Relaxed point defects in SrNb2O6 (P21/c)

Each is one defect in a periodic cell, named by the atoms that it adds and removes. Nearby atoms may have rearranged, and its site needn't be the most stable one. Unless it was free, the lattice is the bulk crystal's, which may come from another functional.

One interstitial Sc atom (Nb16O48ScSr8, charge +3), loosely relaxed in r2SCAN:
73
Lattice="7.717 -5.6007 0.0029 7.717 5.6007 0.0029 -0.0649 0 11.0457" pbc="T T T"
O 7.403 -4.011 0.327
O 11.876 1.6 0.318
Sr 1.941 0.21 0.439
Sr 9.601 0.2 0.433
O 4.305 1.472 0.4
O 7.241 1.472 0.432
O 5.759 -1.613 1.358
Nb 11.698 -2.501 1.542
O 5.774 3.668 1.483
Nb 7.773 -2.585 1.585
Nb 4.021 -2.548 1.558
O 9.67 2.675 1.642
Nb 7.812 3.027 1.582
O 9.621 -2.941 1.659
Sc 5.796 0.545 1.937
O 11.106 -0.733 2.345
O 3.524 -0.648 2.296
O 7.982 -0.634 2.304
O 8.089 4.872 2.342
O 4.39 1.885 3.054
O 7.154 1.915 3.063
O 7.234 -3.499 3.17
O 11.997 2.091 3.162
Nb 7.595 -5.396 3.944
O 5.791 -0.202 3.85
O 13.438 -0.186 3.873
Nb 3.59 0.221 4.017
Nb 11.469 0.215 3.96
Nb 7.81 0.161 4.079
O 1.848 0.886 4.088
O 9.616 0.893 4.097
Sr 5.756 -2.577 5.111
Sr 5.762 2.985 5.088
O 3.549 -1.267 5.232
O 11.263 -1.231 5.213
O 7.938 4.371 5.2
O 7.984 -1.296 5.277
O 7.391 -4.362 5.808
O 4.082 1.233 5.765
O 7.425 1.211 5.802
O 11.819 1.245 5.812
Sr 9.616 -3.022 6.009
Sr 9.608 2.606 5.985
O 13.478 -0.84 6.932
O 5.757 -0.793 7.02
Nb 3.94 -0.242 7.07
Nb 11.709 -0.197 7.106
O 1.885 0.17 7.109
O 9.629 0.198 7.141
Nb 7.73 5.432 7.107
Nb 7.795 -0.212 7.155
O 8.047 3.519 7.844
O 8.075 -2.064 7.874
O 3.394 -2.05 7.851
O 11.102 -2.042 7.858
O 4.145 0.799 8.657
O 7.326 0.762 8.722
O 7.309 -4.933 8.763
O 11.898 0.709 8.755
O 5.717 -2.728 9.371
Nb 3.651 2.588 9.428
Nb 7.563 2.634 9.424
O 5.703 2.992 9.417
Nb 7.596 -3.032 9.476
Nb 11.318 2.556 9.468
O 9.594 -3.638 9.686
O 9.53 1.961 9.689
Sr 5.692 -0.369 10.114
Sr 13.437 -0.191 10.63
O 3.503 -1.567 10.705
O 7.903 -1.576 10.728
O 11.238 -1.603 10.8
O 7.905 3.976 10.805

One interstitial Sc atom (Nb16O48ScSr8, charge +1), loosely relaxed in r2SCAN:
73
Lattice="7.717 -5.6007 0.0029 7.717 5.6007 0.0029 -0.0649 0 11.0457" pbc="T T T"
O 7.419 1.549 0.343
O 4.052 1.595 0.296
O 7.753 -4.127 0.384
Sr 9.606 0.193 0.434
O 11.824 1.563 0.354
O 5.711 -1.954 1.473
O 5.763 3.668 1.451
Nb 3.73 -2.588 1.584
Nb 11.607 -2.59 1.589
Nb 7.534 -2.475 1.551
O 9.671 -2.871 1.735
O 9.603 2.552 1.701
Nb 7.603 3.034 1.653
Sc 1.538 0.701 1.921
O 3.262 -0.606 2.241
O 11.165 -0.673 2.33
O 8.111 -0.714 2.363
O 8.08 4.785 2.457
O 7.424 -3.66 3.039
O 4.257 2.035 3.186
O 7.209 2.039 3.237
O 11.939 2.112 3.223
O 5.736 -0.241 3.863
Nb 11.408 0.264 3.936
O 13.422 -0.16 3.994
Nb 3.832 0.17 3.957
Nb 7.711 0.222 3.973
O 1.893 0.816 3.975
O 9.579 0.884 4.147
Nb 7.529 -5.394 4.27
Sr 5.764 -2.569 5.059
Sr 5.725 3.007 5.094
O 3.547 -1.246 5.238
O 7.947 -1.215 5.244
O 11.242 -1.186 5.228
O 8.021 4.148 5.285
O 4.092 1.249 5.762
O 7.444 -4.116 5.868
Sr 9.625 -2.99 5.94
O 7.376 1.238 5.851
O 11.803 1.284 5.857
Sr 9.616 2.581 6.102
O 5.74 -0.825 6.937
O 13.464 -0.808 6.927
Nb 7.634 5.361 6.903
Nb 3.941 -0.181 7.07
Nb 7.694 -0.187 7.14
Nb 11.614 -0.184 7.098
O 1.907 0.184 7.108
O 9.601 0.192 7.187
O 8.046 -2.054 7.843
O 11.161 -2.045 7.799
O 3.38 -1.968 7.98
O 8.138 3.653 8.076
O 4.138 0.742 8.738
O 7.34 -4.858 8.791
O 7.228 0.707 8.756
O 11.945 0.697 8.767
Nb 7.678 -3.043 9.419
O 5.734 2.984 9.439
O 5.727 -2.68 9.498
Nb 7.649 2.543 9.54
Nb 11.495 2.52 9.505
Nb 3.765 2.695 9.471
O 9.622 -3.474 9.55
Sr 1.83 -0.278 9.591
O 9.597 1.969 9.653
Sr 5.662 -0.196 10.646
Sr 13.517 -0.163 10.678
O 3.515 -1.594 10.782
O 7.856 -1.574 10.789
O 11.271 -1.498 10.759
O 7.93 4.012 10.859

One interstitial Sc atom (Nb16O48ScSr8, charge +3), loosely relaxed in HSE06:
73
Lattice="7.717 -5.6007 0.0029 7.717 5.6007 0.0029 -0.0649 0 11.0457" pbc="T T T"
O 7.419 -4.005 0.318
O 11.865 1.61 0.312
Sr 1.944 0.207 0.437
Sr 9.601 0.196 0.431
O 4.3 1.476 0.399
O 7.247 1.475 0.433
O 5.757 -1.637 1.358
Nb 11.706 -2.513 1.54
O 5.77 3.638 1.483
O 9.618 -2.925 1.646
Nb 4.026 -2.552 1.555
Nb 7.776 -2.594 1.581
O 9.665 2.687 1.631
Nb 7.818 3.016 1.579
Sc 5.799 0.544 1.962
O 3.542 -0.663 2.311
O 7.968 -0.655 2.315
O 11.127 -0.754 2.363
O 8.069 4.847 2.361
O 4.376 1.871 3.043
O 7.169 1.904 3.05
O 11.978 2.069 3.139
O 7.255 -3.523 3.15
Nb 7.586 -5.408 3.947
O 5.794 -0.192 3.865
O 13.439 -0.173 3.888
Nb 3.59 0.213 4.016
Nb 11.465 0.206 3.962
Nb 7.8 0.153 4.073
O 1.851 0.851 4.087
O 9.613 0.858 4.096
Sr 5.754 -2.583 5.099
Sr 5.762 2.978 5.097
O 3.555 -1.257 5.24
O 11.274 -1.222 5.221
O 7.924 4.378 5.21
O 7.974 -1.287 5.28
O 7.403 -4.369 5.801
O 4.068 1.222 5.758
O 7.439 1.199 5.792
O 11.806 1.238 5.805
Sr 9.615 -3.018 6.011
Sr 9.607 2.612 5.988
O 13.475 -0.806 6.939
O 5.752 -0.766 7.018
Nb 3.946 -0.236 7.071
Nb 11.713 -0.187 7.104
O 1.883 0.157 7.1
O 9.621 0.183 7.13
Nb 7.739 5.444 7.105
Nb 7.799 -0.203 7.157
O 3.412 -2.03 7.87
O 8.054 -2.042 7.892
O 11.118 -2.023 7.877
O 8.026 3.54 7.863
O 4.131 0.814 8.638
O 7.33 -4.907 8.745
O 11.879 0.731 8.736
O 7.34 0.778 8.708
O 5.724 -2.73 9.388
Nb 3.65 2.589 9.427
Nb 7.555 2.637 9.426
O 5.708 2.978 9.426
Nb 7.59 -3.02 9.481
Nb 11.313 2.566 9.472
O 9.599 -3.608 9.682
O 9.534 1.989 9.684
Sr 5.691 -0.359 10.09
Sr 13.438 -0.18 10.629
O 3.515 -1.572 10.711
O 7.891 -1.579 10.734
O 11.254 -1.616 10.805
O 7.891 3.965 10.811

One interstitial Sc atom (Nb16O48ScSr8, charge +2, atomic moments summing to 0.9 μB), relaxed in HSE06:
73
Lattice="7.717 -5.6007 0.0029 7.717 5.6007 0.0029 -0.0649 0 11.0457" pbc="T T T"
O 7.418 -4.012 0.316
O 4.317 1.394 0.346
O 11.866 1.608 0.319
Sr 1.951 0.197 0.44
O 7.262 1.483 0.417
Sr 9.617 0.199 0.459
O 5.766 -1.65 1.365
O 5.783 3.653 1.443
Nb 11.705 -2.508 1.487
O 9.622 -2.949 1.616
Nb 7.786 -2.597 1.578
Nb 4.039 -2.536 1.558
O 9.654 2.685 1.629
Nb 7.81 3.019 1.569
Sc 5.716 0.629 1.943
O 3.519 -0.686 2.322
O 8.024 -0.683 2.329
O 11.11 -0.733 2.427
O 8.067 4.852 2.366
O 7.157 1.901 3.04
O 4.383 1.828 3.082
O 11.974 2.079 3.147
O 7.258 -3.523 3.152
O 5.807 -0.211 3.841
Nb 7.575 -5.407 3.949
O 13.435 -0.151 3.911
Nb 3.58 0.239 4.022
Nb 11.436 0.229 3.963
Nb 7.783 0.138 4.061
O 1.838 0.86 4.103
O 9.591 0.886 4.123
Sr 5.746 -2.586 5.101
Sr 5.737 2.984 5.069
O 3.564 -1.26 5.24
O 11.268 -1.217 5.247
O 7.916 4.373 5.213
O 7.977 -1.293 5.279
O 7.403 -4.365 5.813
O 4.069 1.226 5.772
O 7.422 1.197 5.796
O 11.804 1.248 5.848
Sr 9.626 -3.013 6.039
Sr 9.609 2.614 5.995
O 13.481 -0.817 6.946
O 5.758 -0.792 7.013
Nb 3.951 -0.242 7.072
Nb 7.792 -0.201 7.144
Nb 11.713 -0.208 7.104
O 1.882 0.141 7.102
O 9.614 0.171 7.142
Nb 7.738 5.437 7.101
O 3.411 -2.034 7.888
O 8.055 -2.046 7.896
O 11.13 -2.038 7.903
O 8.03 3.531 7.868
O 4.153 0.817 8.609
O 7.332 -4.908 8.74
O 11.884 0.735 8.735
O 7.33 0.774 8.703
O 5.729 -2.734 9.397
Nb 7.558 2.631 9.435
O 5.716 2.974 9.437
Nb 7.597 -3.022 9.484
Nb 11.316 2.549 9.48
Nb 3.655 2.599 9.491
O 9.6 -3.624 9.693
O 9.536 1.973 9.685
Sr 5.69 -0.362 10.102
Sr 13.436 -0.178 10.617
O 3.514 -1.578 10.717
O 7.899 -1.581 10.735
O 11.234 -1.517 10.738
O 7.909 3.972 10.801

One interstitial Sc atom (Nb16O48ScSr8, charge +1), loosely relaxed in HSE06:
73
Lattice="7.717 -5.6007 0.0029 7.717 5.6007 0.0029 -0.0649 0 11.0457" pbc="T T T"
O 4.034 1.594 0.291
O 7.434 1.565 0.336
O 11.811 1.572 0.347
O 7.763 -4.128 0.389
Sr 9.602 0.191 0.433
O 5.764 3.627 1.448
Nb 7.537 -2.492 1.549
O 5.722 -1.988 1.473
Nb 3.731 -2.597 1.58
Nb 11.61 -2.608 1.582
Nb 7.612 3.039 1.65
O 9.676 -2.887 1.721
O 9.611 2.573 1.682
Sc 1.535 0.7 1.936
O 3.278 -0.622 2.259
O 8.09 -0.743 2.38
O 11.183 -0.702 2.351
O 8.068 4.781 2.449
O 7.445 -3.669 3.021
O 4.238 2.013 3.167
O 7.235 2.022 3.216
O 11.921 2.093 3.205
O 5.733 -0.225 3.876
Nb 11.411 0.25 3.938
O 13.427 -0.144 4.017
Nb 3.833 0.161 3.96
Nb 7.71 0.212 3.974
O 1.899 0.791 3.976
O 9.581 0.844 4.138
Nb 7.535 -5.404 4.283
Sr 5.761 -2.567 5.067
Sr 5.727 2.998 5.089
O 3.559 -1.237 5.245
O 11.256 -1.179 5.237
O 7.935 -1.204 5.251
O 7.999 4.141 5.295
O 4.079 1.243 5.757
O 7.386 1.229 5.839
O 7.452 -4.115 5.852
Sr 9.622 -2.98 5.948
O 11.788 1.277 5.852
Sr 9.613 2.585 6.095
O 5.737 -0.786 6.944
O 13.464 -0.779 6.932
Nb 7.645 5.369 6.89
Nb 3.945 -0.173 7.068
Nb 7.705 -0.171 7.136
Nb 11.626 -0.174 7.094
O 1.909 0.168 7.095
O 9.599 0.179 7.174
O 11.178 -2.023 7.821
O 8.016 -2.031 7.863
O 3.399 -1.95 7.994
O 8.118 3.654 8.09
O 7.256 0.73 8.743
O 11.923 0.723 8.749
O 4.119 0.765 8.72
O 7.358 -4.831 8.79
Nb 7.667 -3.037 9.418
O 9.616 -3.453 9.549
O 5.722 -2.696 9.513
Nb 11.484 2.533 9.509
Nb 7.64 2.56 9.54
Nb 3.753 2.702 9.476
O 5.728 2.961 9.452
Sr 1.824 -0.27 9.579
O 9.599 2.004 9.654
Sr 5.668 -0.19 10.647
Sr 13.516 -0.161 10.682
O 3.524 -1.593 10.786
O 7.845 -1.59 10.802
O 11.282 -1.506 10.766
O 7.921 4.013 10.856
